Relaxed surfaces of Y12Ag5In (Immm)

Miller indices refer to the conventional cell with roughly a = 9.8 Å, b = 9.8 Å, c = 10.3 Å. A slab's termination, or an adsorbate's site, needn't be the most stable one. Unless it was free, the lattice is the bulk crystal's, which may come from another functional.

A (101) slab (20 Ag, 4 In and 48 Y atoms), relaxed in r2SCAN:
72
Lattice="8.6828 0 0 -2.5105 16.2317 0 0 0 29.5808" pbc="T T F"
In 2.793 13.926 8.072
Ag 3.476 2.411 8.497
Ag 6.472 10.436 8.487
Y 0.288 12.139 8.54
Y 5.97 4.142 8.587
Y 3.482 10.683 9.375
Y 0.095 15.731 9.39
Y 6.096 0.437 9.473
Y 0.52 2.473 9.479
Y 2.6 5.487 9.488
Y 5.502 7.69 9.47
Y 0.402 8.558 9.488
Y 5.611 13.62 9.485
Y -0.589 5.581 11.063
Y 2.462 13.678 11.075
Ag 6.691 2.791 11.176
Ag 4.967 5.231 11.189
Ag 2.915 8.046 11.186
Ag 1.021 10.843 11.19
Ag -0.672 13.359 11.176
Ag 6.12 16.158 11.209
Y 3.608 2.458 11.347
Y 6.633 10.594 11.34
Y 0.391 2.52 12.974
Y 5.554 7.571 12.974
Y 3.441 10.62 12.961
Y -0.018 15.69 12.964
Y 6.106 0.375 13.179
Y 2.513 5.564 13.179
Y 0.471 8.488 13.191
Y 5.596 13.668 13.19
Y 5.785 3.984 13.857
Ag -0.548 5.615 13.9
Y 0.163 12.093 13.865
Ag 2.534 13.721 13.919
In 3.098 2.119 14.79
In 6.145 10.242 14.79
Y 0.396 0.268 15.716
Ag 1.107 6.746 15.681
Y 3.457 8.377 15.724
Ag 4.197 14.872 15.661
Y 0.088 3.874 16.39
Y 6.73 6.797 16.402
Y 3.136 11.986 16.401
Y 1.136 14.925 16.391
Y 5.801 1.741 16.619
Y 3.688 4.79 16.607
Y 0.169 9.841 16.607
Y -1.933 12.903 16.616
Y 2.61 1.767 18.241
Y 5.634 9.903 18.234
Ag 8.221 1.518 18.39
Ag 6.327 4.315 18.395
Ag 4.276 7.13 18.392
Ag 2.552 9.57 18.405
Ag 0.612 12.435 18.371
Ag -1.279 15.234 18.405
Y 1.148 6.78 18.517
Y 4.27 14.915 18.506
Y 0.158 3.803 20.093
Y 3.741 4.671 20.111
Y 6.642 6.874 20.092
Y 0.04 9.888 20.102
Y 3.146 11.924 20.108
Y 1.121 14.973 20.096
Y 5.76 1.678 20.206
Y 6.637 12.862 20.191
Y 0.271 0.222 21.04
Y 3.272 8.219 20.994
Ag 2.77 1.925 21.094
Ag 5.766 9.95 21.083
In 3.939 14.667 21.508

A (101) slab (10 Ag, 2 In and 24 Y atoms), relaxed in r2SCAN with the first 13 atoms held:
36
Lattice="8.6828 0 0 -3.0862 8.1159 0 0 0 28.7727" pbc="T T F"
Y -0.358 2.569 12.894
Y 3.068 7.537 12.894
Y 2.574 0.383 13.212
Y 6.153 5.574 13.212
Ag 0.534 5.619 13.847
Y 2.902 3.987 13.982
In 5.605 2.123 14.79
Y 8.308 0.259 15.598
Ag -1.093 6.742 15.734
Y -0.047 3.862 16.369
Y 1.97 6.787 16.369
Y 2.885 1.676 16.687
Y 5.055 4.824 16.687
In 0.215 5.839 8.033
Ag 5.222 2.386 8.522
Y 2.74 4.098 8.511
Y -0.489 2.601 9.355
Y 2.991 7.648 9.355
Y 2.578 0.451 9.494
Y 6.091 5.546 9.494
Y 0.582 5.586 11.017
Ag 2.034 2.79 11.179
Ag 3.711 5.223 11.179
Ag -3.056 8.095 11.222
Y 5.087 2.48 11.377
Y 6.129 1.761 18.221
Ag 0.501 1.426 18.377
Ag 2.389 4.34 18.353
Ag 4.442 7.141 18.377
Y -1.105 6.749 18.564
Y -0.079 3.73 20.082
Y 2.082 6.864 20.082
Y 3.008 1.779 20.154
Y 5.003 4.672 20.154
Y 8.51 0.119 21.011
Ag 6.004 1.847 21.08

A (100) slab (15 Ag, 3 In and 36 Y atoms), relaxed in r2SCAN with the first 18 atoms held:
54
Lattice="9.8585 0 0 0 10.3395 0 0 0 28.0247" pbc="T T F"
Y 4.929 1.817 12.586
Y 4.929 8.523 12.586
Y 3.152 5.17 12.685
Y 6.706 5.17 12.685
Y 1.777 0 13.255
Y 8.082 0 13.255
Y 0 3.353 13.354
Y 0 6.986 13.354
In 4.929 0 15.438
Ag 0 1.366 15.438
Y 3.017 2.746 15.438
Y 6.841 2.746 15.438
Ag 1.428 5.17 15.438
Ag 4.929 5.17 15.438
Ag 8.431 5.17 15.438
Y 3.017 7.594 15.438
Y 6.841 7.594 15.438
Ag 0 8.973 15.438
Y 0 3.345 7.672
Y 0 6.995 7.672
Y 1.717 0 7.943
Y 8.142 0 7.943
Y 4.929 1.815 8.347
Y 4.929 8.525 8.347
Y 3.006 5.17 8.556
Y 6.852 5.17 8.556
Ag 3.521 0 10.485
Ag 6.337 0 10.485
Y 1.9 2.416 10.527
Y 7.958 2.416 10.527
Ag 4.929 3.776 10.475
In 0 5.17 10.469
Ag 4.929 6.563 10.475
Y 1.9 7.923 10.527
Y 7.958 7.923 10.527
Ag 0 0 10.633
Y 0 3.324 17.536
Y 0 7.015 17.536
Y 1.835 0 17.614
Y 8.024 0 17.614
Y 3.158 5.17 18.193
Y 6.701 5.17 18.193
Y 4.929 1.86 18.324
Y 4.929 8.48 18.324
Ag 0 0 19.935
In 0 5.17 20.137
Ag 3.531 0 20.296
Ag 6.328 0 20.296
Y 1.908 2.533 20.358
Y 7.95 2.533 20.358
Ag 4.929 3.774 20.434
Ag 4.929 6.566 20.434
Y 1.908 7.807 20.358
Y 7.95 7.807 20.358

A (111) slab (20 Ag, 4 In and 48 Y atoms), relaxed in r2SCAN:
72
Lattice="13.9521 0 0 6.9659 12.4728 0 0 0 25.6495" pbc="T T F"
Ag 10.271 0.554 7.762
Ag 4.58 2.479 7.754
Y 18.863 10.581 7.884
Y 5.585 5.232 8.226
Y 10.912 8.617 8.15
Y 15.911 4.185 8.342
Y 7.641 2.061 8.424
Y 12.593 5.187 8.371
Y 15.236 10.806 8.609
In 6.899 8.11 8.738
Y 11.909 12.07 8.708
Y 13.282 1.62 8.781
Ag 13.956 7.997 8.82
Y 8.3 11.079 8.968
Ag 10.464 2.994 9.095
Y 8.941 5.578 9.179
Y 17.119 7.857 9.174
Ag 2.42 1.292 9.269
Ag 11.51 6.8 10.469
Ag 3.497 5.127 10.553
Y 10.672 0.368 10.744
Y 4.906 2.61 10.71
Y 12.619 9.517 11.02
Y 14.616 6.346 11.182
Y 9.022 8.567 11.212
Y 5.605 9.765 11.184
In 7.028 0.022 11.337
Ag 0.135 0.022 11.401
Y 11.863 3.81 11.546
Y 15.268 2.792 11.619
Y 6.299 6.101 11.62
Y 8.297 3.06 11.819
Y 10.141 12.116 11.97
Ag 17.426 7.345 12.124
Y 15.954 9.855 12.052
Ag 9.513 5.665 12.182
Ag 10.468 9.413 13.525
Ag 18.381 11.093 13.467
Y 11.94 6.903 13.598
Y 3.801 4.643 13.679
Y 12.631 1.226 13.831
Y 5.66 1.494 14.031
Y 7.643 10.657 14.03
Y 9.065 0.475 14.103
Ag 6.841 4.263 14.248
In 13.901 4.263 14.312
Y 4.92 8.192 14.438
Y 8.337 6.994 14.465
Y 13.278 10.412 14.468
Y 15.275 7.241 14.629
Y 2.07 1.675 14.939
Y 10.256 3.917 14.905
Ag 10.445 11.631 15.096
Ag 16.384 9.958 15.181
Ag 4.556 2.994 16.381
Y 10.775 8.901 16.476
Y 18.953 11.18 16.47
Ag 10.464 1.291 16.554
Y 5.642 5.679 16.681
Ag 13.938 8.761 16.83
Y 7.646 2.666 16.869
Y 15.985 4.688 16.942
In 7.043 8.648 16.911
Y 12.658 5.952 17.04
Y 13.287 2.225 17.225
Y 5.017 0.1 17.308
Y 15.302 11.571 17.279
Y 8.357 11.526 17.424
Y 16.982 8.141 17.499
Y 9.031 6.178 17.766
Ag 2.396 1.807 17.896
Ag 10.657 3.731 17.888

A (001) slab (15 Ag, 3 In and 36 Y atoms), relaxed in r2SCAN with the first 18 atoms held:
54
Lattice="9.8585 0 0 0 9.8728 0 0 0 29.4428" pbc="T T F"
In 0 0 12.82
Y 3.152 2.183 12.82
Y 6.706 2.183 12.82
Ag 1.428 4.936 12.82
Ag 4.929 4.936 12.82
Ag 8.431 4.936 12.82
Y 3.152 7.69 12.82
Y 6.706 7.69 12.82
Ag 4.929 0 14.186
Y 0 2.852 14.636
Y 0 7.021 14.636
Y 3.017 4.936 15.244
Y 6.841 4.936 15.244
Y 1.912 0 15.565
Y 7.947 0 15.565
Y 4.929 2.084 16.173
Y 4.929 7.788 16.173
Ag 0 4.936 16.623
Ag 3.427 0 7.571
Ag 6.432 0 7.571
Y 1.873 2.801 7.789
Y 7.986 2.801 7.789
Y 1.873 7.072 7.789
Y 7.986 7.072 7.789
Ag 0 0 7.884
In 4.929 4.936 7.891
Ag 0 4.936 8.642
Y 4.929 2.001 9.432
Y 4.929 7.872 9.432
Y 1.901 0 10.107
Y 7.957 0 10.107
Y 3.056 4.936 10.39
Y 6.803 4.936 10.39
Y 0 2.946 10.879
Y 0 6.927 10.879
Ag 4.929 0 11.487
Ag 0 0 18.035
Ag 3.499 0 18.01
Ag 6.359 0 18.01
Y 1.764 2.71 17.997
Y 8.095 2.71 17.997
In 4.929 4.936 17.961
Y 1.764 7.163 17.997
Y 8.095 7.163 17.997
Ag 0 4.936 19.323
Y 4.929 2.048 19.793
Y 4.929 7.825 19.793
Y 1.907 0 20.423
Y 7.951 0 20.423
Y 3.004 4.936 20.585
Y 6.854 4.936 20.585
Y 0 2.881 21.215
Y 0 6.992 21.215
Ag 4.929 0 21.913

A (011) slab (10 Ag, 2 In and 24 Y atoms), relaxed in r2SCAN with the first 13 atoms held:
36
Lattice="8.6828 0 0 3.07 8.122 0 0 0 28.9162" pbc="T T F"
Y 0.358 0.247 12.018
Ag 9.765 6.748 12.54
Y 9.058 3.726 12.76
Y 6.688 7.155 12.76
Y 6.109 1.568 13.788
Y 3.627 5.16 13.788
Ag 6.69 4.623 14.131
Y 2.529 1.747 14.785
Ag 0 0 15.074
Y 9.224 6.375 15.363
Ag 5.063 3.499 16.017
Y 8.126 2.962 16.36
Y 5.644 6.554 16.36
Y 8.786 6.072 7.778
Ag 6.248 4.318 8.331
Y 3.708 2.563 8.398
Ag 11.33 7.83 8.766
Y 8.713 2.696 9.267
Y 5.603 7.197 9.267
Y 5.834 0.535 10.243
Y 2.563 5.268 10.243
Ag 8.139 5.624 10.479
Y 5.747 3.972 11.109
In 3.066 2.119 11.513
Y 5.027 0.966 17.423
Y 2.681 4.361 17.423
Ag 1.97 1.362 17.666
Y 11.382 7.866 18.082
In 8.686 6.002 18.722
Y 5.888 4.069 19
Y 9.168 2.875 19.844
Y 5.931 7.559 19.844
Ag 3.567 2.465 19.894
Y 6.148 0.883 20.713
Y 3 5.439 20.713
Ag 0.314 0.217 21.147

A (121) slab (15 Ag, 3 In and 36 Y atoms), relaxed in r2SCAN with the first 18 atoms held:
54
Lattice="8.6828 0 0 0.5432 14.2857 0 0 0 26.9168" pbc="T T F"
Ag 1.082 7.112 11.707
Ag 6.69 4.476 12.024
Y 3.627 5.112 11.994
Y 6.688 7.355 12.101
Y 3.428 8.777 12.064
In 6.148 10.661 12.56
Y 5.608 13.967 13.019
Y 8.126 1.924 13.125
Ag 5.063 2.56 13.096
Y 8.868 12.545 13.056
Ag 2.531 14.21 13.413
Y 0.541 5.378 13.966
Y 0.496 9.037 14.257
Y 3.445 11.42 14.444
Ag 3.07 7.036 14.588
Y 2.695 2.653 14.732
Y 5.644 5.036 14.919
Y 5.599 8.695 15.21
Ag 6.785 0.174 7.825
Y 3.704 0.548 8.055
Ag 4.361 11.878 8.091
Y 1.112 12.595 8.11
Y 0.469 1.933 8.208
In 3.169 3.655 8.859
Y 5.818 5.392 9.045
Y 2.551 6.884 8.981
Y 5.592 9.146 9.122
Ag 2.674 9.894 9.055
Ag 8.096 7.264 9.322
Y 6.641 12.64 9.969
Y 6.131 1.988 10.219
Ag 8.597 0.04 10.549
Y 0.388 4.442 10.478
Y 8.885 9.882 10.633
Y 3.118 12.297 10.84
Y 2.547 1.633 11.183
Ag 4.167 14.155 15.779
Y 5.972 1.598 16.048
Y 6.724 12.081 15.959
Ag 1.122 11.496 16.127
Y 0.515 0.128 16.213
In 8.589 3.443 16.536
Y 2.67 5.203 17.078
Y 7.984 6.705 17.078
Ag 8.101 9.583 17.132
Y 2.553 8.987 17.171
Ag 4.977 6.94 17.498
Y 3.645 12.341 17.922
Y 3.227 1.717 18.24
Ag 6.268 13.906 18.284
Y 5.682 4.269 18.509
Y 5.698 9.595 18.654
Y 8.701 12.133 18.787
Y 7.84 1.588 19

A (110) slab (20 Ag, 4 In and 48 Y atoms), relaxed in r2SCAN:
72
Lattice="10.3395 0 0 0 13.9521 0 0 0 29.2521" pbc="T T F"
In 0 6.646 8.173
Ag 0 0.4 8.27
Y 0 3.479 8.478
Y 5.17 9.661 8.476
Y 2.914 5.721 9.024
Y 7.426 5.721 9.024
Y 2.49 12.52 9.158
Y 7.85 12.52 9.158
Y 1.803 8.902 9.63
Y 8.536 8.902 9.63
Y 3.317 1.945 9.66
Y 7.022 1.945 9.66
Ag 0 11.528 10.15
Ag 5.17 4.371 10.151
Y 0 0.722 11.031
Y 5.17 7.653 11.047
Ag 1.411 3.478 11.113
Ag 8.929 3.478 11.113
Ag 3.784 10.489 11.065
Ag 6.556 10.489 11.065
Y 0 6.287 11.37
Y 5.17 13.31 11.474
Ag 0 9.493 12.094
Ag 5.17 2.428 12.156
Y 3.369 4.951 12.614
Y 6.97 4.951 12.614
Y 1.81 11.946 12.676
Y 8.53 11.946 12.676
Y 2.364 8.345 13.247
Y 7.976 8.345 13.247
Y 2.748 1.383 13.307
Y 7.591 1.383 13.307
Y 0 3.785 13.89
Y 5.17 10.774 13.863
In 0 0.019 14.649
Ag 5.17 0.067 14.626
Ag 0 6.929 14.626
In 5.17 6.977 14.603
Y 5.17 3.211 15.362
Y 0 10.175 15.389
Y 2.421 5.613 15.945
Y 7.918 5.613 15.945
Y 2.806 12.603 16.005
Y 7.534 12.603 16.005
Y 1.801 2.045 16.638
Y 8.539 2.045 16.638
Y 3.36 9.003 16.576
Y 6.98 9.003 16.576
Ag 0 4.568 17.096
Ag 5.17 11.455 17.158
Y 0 7.638 17.778
Y 5.17 0.71 17.882
Ag 3.759 3.519 18.14
Ag 6.58 3.519 18.14
Y 5.17 6.274 18.221
Ag 1.386 10.46 18.187
Ag 8.954 10.46 18.187
Y 0 13.295 18.205
Ag 0 2.625 19.101
Ag 5.17 9.42 19.102
Y 1.852 5.052 19.592
Y 8.487 5.052 19.592
Y 3.366 12.046 19.622
Y 6.973 12.046 19.622
Y 2.68 8.429 20.094
Y 7.659 8.429 20.094
Y 2.256 1.275 20.228
Y 8.084 1.275 20.228
Y 5.17 3.517 20.774
Y 0 11.287 20.776
Ag 5.17 6.597 20.982
In 5.17 0.35 21.079

A (010) slab (15 Ag, 3 In and 36 Y atoms), relaxed in r2SCAN:
54
Lattice="9.8728 0 0 0 10.3395 0 0 0 32.1613" pbc="T T F"
Ag 0 0 7.887
Y 0 2.471 9.493
Y 0 7.868 9.493
Y 2.551 0 9.574
Y 7.321 0 9.574
Ag 4.936 1.335 11.189
Y 2.857 3.328 11.17
Y 7.016 3.328 11.17
Y 2.857 7.012 11.17
Y 7.016 7.012 11.17
Ag 4.936 9.004 11.189
Ag 0 0 11.348
In 0 5.17 11.293
Ag 4.936 5.17 12.368
Y 2.755 0 12.985
Y 7.117 0 12.985
Y 0 2.457 13.133
Y 0 7.883 13.133
Y 4.936 2.797 14.11
Y 4.936 7.542 14.11
Y 2.2 5.17 14.293
Y 7.673 5.17 14.293
Ag 0 0 14.668
In 4.936 0 16.081
Y 2.125 1.826 16.081
Y 7.747 1.826 16.081
Ag 0 3.807 16.081
Ag 4.936 5.17 16.081
Ag 0 6.532 16.081
Y 2.125 8.513 16.081
Y 7.747 8.513 16.081
Ag 0 0 17.494
Y 2.2 5.17 17.868
Y 7.673 5.17 17.868
Y 4.936 2.797 18.051
Y 4.936 7.542 18.051
Y 0 2.457 19.028
Y 0 7.883 19.028
Y 2.755 0 19.177
Y 7.117 0 19.177
Ag 4.936 5.17 19.793
Ag 0 0 20.814
In 0 5.17 20.868
Ag 4.936 1.335 20.972
Y 2.857 3.328 20.992
Y 7.016 3.328 20.992
Y 2.857 7.012 20.992
Y 7.016 7.012 20.992
Ag 4.936 9.004 20.972
Y 2.551 0 22.587
Y 7.321 0 22.587
Y 0 2.471 22.668
Y 0 7.868 22.668
Ag 0 0 24.274

A (112) slab (15 Ag, 3 In and 36 Y atoms), relaxed in r2SCAN with the first 22 atoms held:
54
Lattice="8.6828 0 0 0.0162 13.9521 0 0 0 27.5022" pbc="T T F"
Y 6.154 1.354 11.545
Y 5.971 8.33 11.804
Ag 2.004 11.476 11.878
Y 5.081 11.938 11.897
Y 2.574 0.69 12.31
Y 3.039 6.29 12.65
Y 0.548 8.994 13.062
Ag 3.625 9.456 13.081
Y 8.341 12.602 13.156
Y 8.141 5.626 13.414
Ag 1.993 3.491 13.578
Y 5.056 3.776 14.147
Y 8.308 2.019 14.297
In 5.605 0.004 14.557
Ag 5.613 6.98 14.557
Y 2.918 11.941 14.816
Y 6.17 10.183 14.966
Ag 0.55 10.468 15.535
Y 3.084 8.333 15.699
Y 2.885 1.358 15.957
Ag 7.601 4.503 16.032
Y 1.995 4.966 16.051
Ag 5.285 4.754 7.721
Y 0.672 1.361 7.915
Y 8.277 4.944 7.913
Y 5.769 7.715 8.408
Y 6.164 13.363 8.638
Ag 6.866 2.449 8.782
Y 3.836 2.152 8.904
Y 2.797 5.587 9.203
Ag 5.148 10.538 9.295
Y 2.667 12.722 9.301
Y 8.062 10.734 10.109
Y 2.769 8.985 10.175
In 0.028 7.002 10.377
Ag 8.609 13.813 10.399
Y 5.994 4.899 10.615
Y 0.581 3.182 10.832
Ag 3.627 3.492 11.422
Y 8.181 7.71 16.489
Y 8.564 13.212 16.639
Y 6.102 2.024 17.12
Y 5.22 5.63 17.349
Ag 0.528 2.485 17.391
Y 5.034 12.687 17.746
Ag 7.46 10.674 17.799
Y 1.945 10.666 18.203
Ag 2.227 13.825 18.384
In 2.443 7.067 18.458
Y 5.136 8.976 18.452
Y 8.578 5.07 18.862
Y 3.082 2.948 18.978
Y 8.239 0.979 19.592
Ag 6.117 3.431 19.613

A (013) slab (20 Ag, 4 In and 48 Y atoms), relaxed in r2SCAN with the first 29 atoms held:
72
Lattice="9.8728 0 0 4.9364 15.6653 0 0 0 28.283" pbc="T T F"
Y 7.69 8.036 11.944
Y 12.056 8.036 11.944
Y 4.936 14.661 12.196
Y 2.852 1.107 12.442
Y 7.021 1.107 12.442
Ag 4.936 6.359 12.53
Y 7.021 11.612 12.618
Y 12.725 11.612 12.618
Y 9.873 13.723 12.864
Y 2.183 4.682 13.116
Y 7.69 4.682 13.116
Ag 4.936 3.054 13.686
Ag 9.873 6.81 13.82
Y 9.873 10.114 14.126
In 9.873 1.706 14.157
Y 4.936 8.964 14.187
Ag 4.936 12.267 14.494
Ag 4.936 0.358 14.628
Y 7.119 14.396 15.197
Y 12.626 14.396 15.197
Y 4.936 5.354 15.449
Y 7.788 7.466 15.695
Y 11.957 7.466 15.695
Ag 9.873 12.718 15.784
Y 2.852 2.306 15.872
Y 7.021 2.306 15.872
Y 9.873 4.417 16.118
Y 7.119 11.041 16.37
Y 12.626 11.041 16.37
In 4.936 4.321 7.995
Ag 9.873 14.951 7.965
Y 9.873 11.899 8.054
Ag 9.873 3.005 8.152
Y 2.854 1.769 8.807
Y 7.019 1.769 8.807
Y 9.873 8.399 9.082
Y 7.022 10.445 9.247
Y 12.724 10.445 9.247
Y 2.041 5.163 9.305
Y 7.832 5.163 9.305
Ag 9.873 0.139 9.472
Y 4.936 7.24 9.635
Y 7.608 14.022 9.906
Y 12.138 14.022 9.906
Ag 4.936 12.407 10.311
Ag 4.936 0.349 10.512
Y 4.936 3.81 10.897
Y 9.873 2.626 10.972
In 9.873 10.939 11.03
Ag 9.873 5.935 11.203
Ag 4.936 9.654 11.293
Ag 9.873 9.401 17.005
Ag 4.936 13.162 17.054
Y 9.873 0.814 17.345
In 4.936 8.145 17.288
Y 9.873 15.3 17.433
Ag 4.936 2.96 17.839
Ag 9.873 6.664 18.015
Y 2.703 5.084 18.401
Y 7.17 5.084 18.401
Y 9.873 11.788 18.616
Ag 9.873 3.335 18.842
Y 6.908 13.889 18.944
Y 12.838 13.889 18.944
Y 7.809 8.664 19.088
Y 11.937 8.664 19.088
Y 4.936 10.695 19.257
Y 2.751 1.752 19.456
Y 7.121 1.752 19.456
Ag 9.873 0.351 20.172
Ag 4.936 4.14 20.334
Y 4.936 7.212 20.265

A (301) slab (20 Ag, 4 In and 48 Y atoms), relaxed in r2SCAN with the first 28 atoms held:
72
Lattice="9.8585 0 0 -4.9292 16.2759 0 0 0 28.8995" pbc="T T F"
Y 4.929 7.489 11.974
Ag 4.929 13.477 12.256
Y -1.912 12.162 12.675
Y 1.912 12.162 12.675
Y 0 2.33 12.811
Y 3.152 4.264 12.898
Y 6.706 4.264 12.898
Ag 0 9.852 13.41
Ag 3.501 9.852 13.41
Ag 6.357 9.852 13.41
Y -3.152 15.441 13.922
Y 3.152 15.441 13.922
Y 4.929 1.099 14.008
Y -1.912 7.543 14.145
Y 1.912 7.543 14.145
Ag 4.929 6.228 14.563
Y 4.929 12.216 14.845
In 0 4.926 14.978
Y 0 13.913 15.11
Ag 4.929 3.624 15.392
Y 1.912 2.31 15.81
Y 7.947 2.31 15.81
Y 4.929 8.754 15.947
Y -1.777 10.688 16.034
Y 1.777 10.688 16.034
Ag 0 0 16.546
Ag 3.501 0 16.546
Ag 6.357 0 16.546
Y 0 4.491 7.931
Y 3.187 2.545 8.003
Y 6.671 2.545 8.003
Y 0 15.638 8.579
Y 0 1.043 8.864
Ag 0 7.298 9.072
Y 3.035 5.854 9.522
Y 6.823 5.854 9.522
Y 0 12.198 9.678
Y -3.01 14.192 9.989
Y 3.01 14.192 9.989
Ag 1.467 3.468 10.324
Ag 8.392 3.468 10.324
Ag 4.929 3.649 10.392
Y 4.929 10.942 10.779
Y -1.743 9.083 10.897
Y 1.743 9.083 10.897
Y 3.083 1.112 11.076
Y 6.775 1.112 11.076
Ag 4.929 16.084 11.436
Y 0 5.876 11.6
In 0 14.746 11.833
Y 3.08 5.646 17.012
Y 6.778 5.646 17.012
Y 0 7.623 17.138
Y -3.033 13.905 17.352
Y 3.033 13.905 17.352
Ag 0 12.632 17.771
In 4.929 11.283 17.861
Y 4.929 2.497 17.951
Y 0 4.097 18.266
Ag 0 10.025 18.645
Y 3.029 8.907 18.898
Y 6.829 8.907 18.898
Y 1.856 1.026 19.076
Y 8.003 1.026 19.076
Y 0 15.341 19.088
Ag 4.929 6.427 19.166
Ag -1.381 6.509 19.577
Ag 1.381 6.509 19.577
Y 3.054 4.171 20.364
Y 6.804 4.171 20.364
Ag 0 2.891 20.808
In 4.929 1.669 20.864

A (103) slab (20 Ag, 4 In and 48 Y atoms), relaxed in r2SCAN with the first 25 atoms held:
72
Lattice="9.8585 0 0 -4.9292 15.6856 0 0 0 28.3715" pbc="T T F"
Ag 0 14.432 12.148
Y 0 1.588 12.663
Y -1.777 11.921 12.719
Y 1.777 11.921 12.719
Y 3.017 3.756 12.777
Y 6.841 3.756 12.777
Y 4.929 6.754 12.84
In 4.929 13.982 13.438
Y 0 5.523 14.037
Y -1.912 8.522 14.1
Y 1.912 8.522 14.1
Y 3.152 0.357 14.158
Y 6.706 0.357 14.158
Y 4.929 10.69 14.214
Ag 0 13.531 14.729
Ag 1.428 2.957 15.065
Ag 4.929 2.957 15.065
Ag 8.431 2.957 15.065
Ag 4.929 8.068 15.402
Y 0 10.909 15.917
Y 3.152 5.556 15.973
Y 6.706 5.556 15.973
Y -3.017 13.077 16.031
Y 3.017 13.077 16.031
Y 0 0.39 16.094
Y -3.202 13.269 7.899
Y 3.202 13.269 7.899
Ag 4.929 10.715 8.111
Ag 3.443 0.135 8.519
Ag 6.416 0.135 8.519
Ag 0 5.315 8.771
Ag 0 0.172 8.869
Y 4.929 7.886 9.445
Y -1.88 10.199 9.502
Y 1.88 10.199 9.502
Y 1.862 2.737 9.56
Y 7.997 2.737 9.56
Y 0 13.258 9.596
In 4.929 4.661 10.323
Y 4.929 11.876 10.718
Y 4.929 1.384 10.91
Y -3.008 14.941 10.894
Y 3.008 14.941 10.894
Y -1.805 6.689 10.951
Y 1.805 6.689 10.951
Ag 0 4.255 11.361
Ag 3.474 9.299 11.728
Ag 6.385 9.299 11.728
Ag 0 9.306 11.803
In 0 7.64 16.681
Y 0 14.817 17.24
Y 3.057 2.203 17.402
Y 6.801 2.203 17.402
Y 0 4.296 17.419
Y 3.174 9.655 17.419
Y 6.685 9.655 17.419
Ag 4.929 7.073 17.967
Ag 4.929 12.515 18.3
Ag -1.452 12.238 18.389
Ag 1.452 12.238 18.389
Ag 0 1.603 18.746
Y -3.081 14.857 19.102
Y 3.081 14.857 19.102
Y 4.929 4.51 19.23
Y -1.894 6.711 19.178
Y 1.894 6.711 19.178
Y 0 9.718 19.368
In 4.929 1.064 19.705
Y 4.929 8.342 20.448
Y -3.186 11.328 20.479
Y 3.186 11.328 20.479
Y 0 13.691 20.548

A (211) slab (15 Ag, 3 In and 36 Y atoms), relaxed in r2SCAN with the first 18 atoms held:
54
Lattice="8.6828 0 0 -0.5595 14.2752 0 0 0 26.9861" pbc="T T F"
Ag 0.534 6.18 11.71
Y 5.222 9.442 11.848
Y -0.202 11.213 12.082
Ag 0 0 12.246
Y 8.325 3.062 12.411
Y 2.902 4.834 12.644
Ag 7.59 8.095 12.783
Y 1.97 8.453 13.31
Y 3.058 11.988 13.275
Ag 6.136 11.779 13.688
Y 2.574 1.328 13.779
Y 6.154 0.336 13.985
In 5.605 3.624 14.276
Y 5.055 6.911 14.567
Y -0.047 5.92 14.773
Ag 4.514 9.744 14.864
Y -0.003 13.07 15.242
Y 7.592 9.534 15.277
Ag 5.92 12.999 7.771
Y 2.396 2.114 7.904
Y 5.868 3.859 8.154
Y 5.249 10.076 8.467
Ag 4.975 0.854 8.642
Y -0.163 11.854 8.6
Ag 6.014 6.983 8.686
Y 0.358 4.725 9.244
Y 8.067 1.159 9.363
Ag 3.494 4.465 9.584
Y 8.24 8.496 9.864
Y 3.16 7.336 9.953
In 2.489 10.528 10.297
Y 1.972 13.859 10.478
Y 5.566 12.929 10.719
Ag 1.94 2.441 10.824
Y 4.993 2.229 11.192
Y 6.16 5.76 11.298
Ag 3.074 13.425 15.736
Y 8.317 2.491 15.992
Y 2.907 4.226 16.1
Ag 2.348 7.245 16.175
Y 2.17 10.271 16.427
Y 5.403 12.104 16.73
Ag 1.976 1.029 16.848
Y 5.012 1.505 17.241
Y 6.204 5.124 17.435
Y 5.162 8.636 17.724
Ag 0.561 4.988 17.863
In 8.16 11.061 18.045
Y 0.062 7.867 18.074
Y 2.127 12.949 18.553
Y 7.486 14.158 18.564
Ag 7.471 2.779 18.847
Y 3.167 6.097 18.886
Y 1.863 2.594 19.116
